Relaxed structures from a DFT study of these cases:
- pseudomorphic V on Pt(100)
- V (Im-3m)

They can include metastable forms and reference structures, such as a clean host or a free molecule. Learned potentials proposed many of the starting structures, and made any amorphous part.

Whole layers (Pt9V, net moment 3.9 μB), relaxed in r2SCAN+rVV10 with the first 2 atoms held:
10
Lattice="2.7759 0 0 0 2.7759 0 0 0 37.7" pbc="T T F"
Pt 0 0 2
Pt 1.388 1.388 3.963
Pt 0 0 5.914
Pt 1.388 1.388 7.878
Pt 0 0 9.844
Pt 1.388 1.388 11.804
Pt 0 0 13.768
Pt 1.388 1.388 15.745
Pt 0 0 17.839
V 1.388 1.388 19.546

Whole layers (Pt9V), relaxed in PBEsol with the first 2 atoms held:
10
Lattice="2.7707 0 0 0 2.7707 0 0 0 37.6299" pbc="T T F"
Pt 0 0 1.996
Pt 1.385 1.385 3.955
Pt 0 0 5.902
Pt 1.385 1.385 7.86
Pt 0 0 9.821
Pt 1.385 1.385 11.777
Pt 0 0 13.737
Pt 1.385 1.385 15.699
Pt 0 0 17.778
V 1.385 1.385 19.473

Whole layers (Pt9V, net moment 2.5 μB), relaxed in rev-vdW-DF2 with the first 2 atoms held:
10
Lattice="2.7964 0 0 0 2.7964 0 0 0 37.9786" pbc="T T F"
Pt 0 0 2.015
Pt 1.398 1.398 3.992
Pt 0 0 5.957
Pt 1.398 1.398 7.933
Pt 0 0 9.911
Pt 1.398 1.398 11.886
Pt 0 0 13.865
Pt 1.398 1.398 15.852
Pt 0 0 17.968
V 1.398 1.398 19.635

Whole layers (Pt9V, net moment 2.8 μB), relaxed in RPBE with the first 2 atoms held:
10
Lattice="2.8235 0 0 0 2.8235 0 0 0 38.3462" pbc="T T F"
Pt 0 0 2.034
Pt 1.412 1.412 4.031
Pt 0 0 6.013
Pt 1.412 1.412 8.009
Pt 0 0 10.007
Pt 1.412 1.412 12
Pt 0 0 13.999
Pt 1.412 1.412 16.006
Pt 0 0 18.148
V 1.412 1.412 19.832

Whole layers (Pt9V2, net moment 0.7 μB), relaxed in r2SCAN+rVV10 with the first 2 atoms held:
11
Lattice="2.7759 0 0 0 2.7759 0 0 0 37.7" pbc="T T F"
Pt 0 0 2
Pt 1.388 1.388 3.963
Pt 0 0 5.915
Pt 1.388 1.388 7.879
Pt 2.775 2.775 9.845
Pt 1.387 1.387 11.805
Pt 2.775 2.775 13.767
Pt 1.387 1.387 15.746
Pt 2.775 2.775 17.827
V 1.387 1.387 19.576
V 2.774 2.774 21.395

Whole layers (Pt9V2), relaxed in PBEsol with the first 2 atoms held:
11
Lattice="2.7707 0 0 0 2.7707 0 0 0 37.6299" pbc="T T F"
Pt 0 0 1.996
Pt 1.385 1.385 3.955
Pt 0 0 5.902
Pt 1.386 1.386 7.861
Pt 0 0 9.822
Pt 1.387 1.387 11.779
Pt 0.001 0.001 13.737
Pt 1.381 1.381 15.702
Pt 2.753 2.753 17.757
V 1.382 1.382 19.545
V 2.457 2.457 21.209

Whole layers (Pt9V2), relaxed in rev-vdW-DF2 with the first 2 atoms held:
11
Lattice="2.7964 0 0 0 2.7964 0 0 0 37.9786" pbc="T T F"
Pt 0 0 2.015
Pt 1.398 1.398 3.992
Pt 0 0 5.957
Pt 1.398 1.398 7.934
Pt 0 0 9.914
Pt 1.399 1.399 11.889
Pt 0.001 0.001 13.866
Pt 1.392 1.392 15.851
Pt 2.774 2.774 17.931
V 1.394 1.394 19.724
V 2.461 2.461 21.387

Whole layers (Pt9V2, net moment 1.5 μB), relaxed in RPBE with the first 2 atoms held:
11
Lattice="2.8235 0 0 0 2.8235 0 0 0 38.3462" pbc="T T F"
Pt 0 0 2.034
Pt 1.412 1.412 4.031
Pt 0 0 6.014
Pt 1.411 1.411 8.01
Pt 2.823 2.823 10.008
Pt 1.411 1.411 12.003
Pt 2.823 2.823 13.998
Pt 1.408 1.408 16.005
Pt 2.817 2.817 18.122
V 1.408 1.408 19.905
V 2.6 2.6 21.651

Whole layers (Pt9V2, net moment 0.8 μB), relaxed in r2SCAN+rVV10 with the first 2 atoms held:
11
Lattice="2.7759 0 0 0 2.7759 0 0 0 37.7" pbc="T T F"
Pt 0 0 2
Pt 1.388 1.388 3.963
Pt 0 0 5.915
Pt 1.388 1.388 7.88
Pt 0 0 9.846
Pt 1.388 1.388 11.805
Pt 0 0 13.767
Pt 1.388 1.388 15.744
Pt 0.001 0.001 17.826
V 1.388 1.388 19.58
V 2.644 2.644 21.379

Whole layers (Pt9V2, net moment 2.6 μB), relaxed in r2SCAN+rVV10 with the first 2 atoms held:
11
Lattice="2.7759 0 0 0 2.7759 0 0 0 37.7" pbc="T T F"
Pt 0 0 2
Pt 1.388 1.388 3.963
Pt 0 0 5.913
Pt 1.388 1.388 7.876
Pt 0.001 0.001 9.841
Pt 1.389 1.389 11.801
Pt 0.002 0.002 13.763
Pt 1.389 1.389 15.74
Pt 0.004 0.004 17.822
V 1.39 1.39 19.576
V 2.648 2.648 21.375

Whole layers (Pt9V3, net moment 1.7 μB), relaxed in r2SCAN+rVV10 with the first 2 atoms held:
12
Lattice="2.7759 0 0 0 2.7759 0 0 0 37.7" pbc="T T F"
Pt 0 0 2
Pt 1.388 1.388 3.963
Pt 0 0 5.915
Pt 1.388 1.388 7.879
Pt 2.775 2.775 9.845
Pt 1.388 1.388 11.806
Pt 2.775 2.775 13.768
Pt 1.387 1.387 15.74
Pt 2.775 2.775 17.831
V 1.387 1.387 19.541
V 2.775 2.775 21.162
V 1.387 1.387 22.775

Whole layers (Pt9V3), relaxed in PBEsol with the first 2 atoms held:
12
Lattice="2.7707 0 0 0 2.7707 0 0 0 37.6299" pbc="T T F"
Pt 0 0 1.996
Pt 1.385 1.385 3.955
Pt 2.77 2.77 5.903
Pt 1.384 1.384 7.862
Pt 2.768 2.768 9.823
Pt 1.382 1.382 11.781
Pt 2.767 2.767 13.742
Pt 1.38 1.38 15.706
Pt 2.764 2.764 17.786
V 1.378 1.378 19.488
V 2.763 2.763 21.025
V 1.378 1.378 22.467

Whole layers (Pt9V3), relaxed in rev-vdW-DF2 with the first 2 atoms held:
12
Lattice="2.7964 0 0 0 2.7964 0 0 0 37.9786" pbc="T T F"
Pt 0 0 2.015
Pt 1.398 1.398 3.992
Pt 0 0 5.957
Pt 1.398 1.398 7.934
Pt 2.796 2.796 9.912
Pt 1.397 1.397 11.889
Pt 2.795 2.795 13.867
Pt 1.397 1.397 15.851
Pt 2.795 2.795 17.955
V 1.397 1.397 19.656
V 2.795 2.795 21.192
V 1.397 1.397 22.638

Whole layers (Pt9V3, net moment 0.3 μB), relaxed in RPBE with the first 2 atoms held:
12
Lattice="2.8235 0 0 0 2.8235 0 0 0 38.3462" pbc="T T F"
Pt 0 0 2.034
Pt 1.412 1.412 4.031
Pt 0 0 6.013
Pt 1.412 1.412 8.009
Pt 0 0 10.008
Pt 1.412 1.412 12.004
Pt 0 0 14.001
Pt 1.412 1.412 16.004
Pt 0 0 18.135
V 1.412 1.412 19.854
V 0 0 21.444
V 1.412 1.412 22.942

Whole layers (Pt9V3, net moment 0.4 μB), relaxed in r2SCAN+rVV10 with the first 2 atoms held:
12
Lattice="2.7759 0 0 0 2.7759 0 0 0 37.7" pbc="T T F"
Pt 0 0 2
Pt 1.388 1.388 3.963
Pt 0 0 5.915
Pt 1.388 1.388 7.879
Pt 2.775 2.775 9.845
Pt 1.387 1.387 11.806
Pt 2.775 2.775 13.769
Pt 1.387 1.387 15.741
Pt 2.774 2.774 17.831
V 1.387 1.387 19.544
V 2.774 2.774 21.158
V 1.386 1.386 22.728

Whole layers (Pt9V, net moment 1.3 μB), relaxed in r2SCAN+rVV10 with the first 2 atoms held:
10
Lattice="2.7759 0 0 0 2.7759 0 0 0 37.7" pbc="T T F"
Pt 0 0 2
Pt 1.388 1.388 3.963
Pt 0 0 5.912
Pt 1.388 1.388 7.871
Pt 0 0 9.832
Pt 1.388 1.388 11.795
Pt 0 0 13.774
Pt 1.388 1.388 15.847
V 0 0 17.644
Pt 1.388 1.388 19.354

Whole layers (Pt9V), relaxed in PBEsol with the first 2 atoms held:
10
Lattice="2.7707 0 0 0 2.7707 0 0 0 37.6299" pbc="T T F"
Pt 0 0 1.996
Pt 1.385 1.385 3.955
Pt 0 0 5.901
Pt 1.385 1.385 7.856
Pt 0 0 9.812
Pt 1.385 1.385 11.772
Pt 0 0 13.742
Pt 1.385 1.385 15.813
V 0 0 17.576
Pt 1.385 1.385 19.284

Whole layers (Pt9V), relaxed in rev-vdW-DF2 with the first 2 atoms held:
10
Lattice="2.7964 0 0 0 2.7964 0 0 0 37.9786" pbc="T T F"
Pt 0 0 2.015
Pt 1.398 1.398 3.992
Pt 0 0 5.955
Pt 1.398 1.398 7.929
Pt 0 0 9.903
Pt 1.398 1.398 11.881
Pt 0 0 13.87
Pt 1.398 1.398 15.967
V 0 0 17.733
Pt 1.398 1.398 19.454

Whole layers (Pt9V), relaxed in RPBE with the first 2 atoms held:
10
Lattice="2.8235 0 0 0 2.8235 0 0 0 38.3462" pbc="T T F"
Pt 0 0 2.034
Pt 1.412 1.412 4.031
Pt 0 0 6.012
Pt 1.412 1.412 8.004
Pt 0 0 9.998
Pt 1.412 1.412 11.995
Pt 0 0 14.003
Pt 1.412 1.412 16.127
V 0 0 17.911
Pt 1.412 1.412 19.651
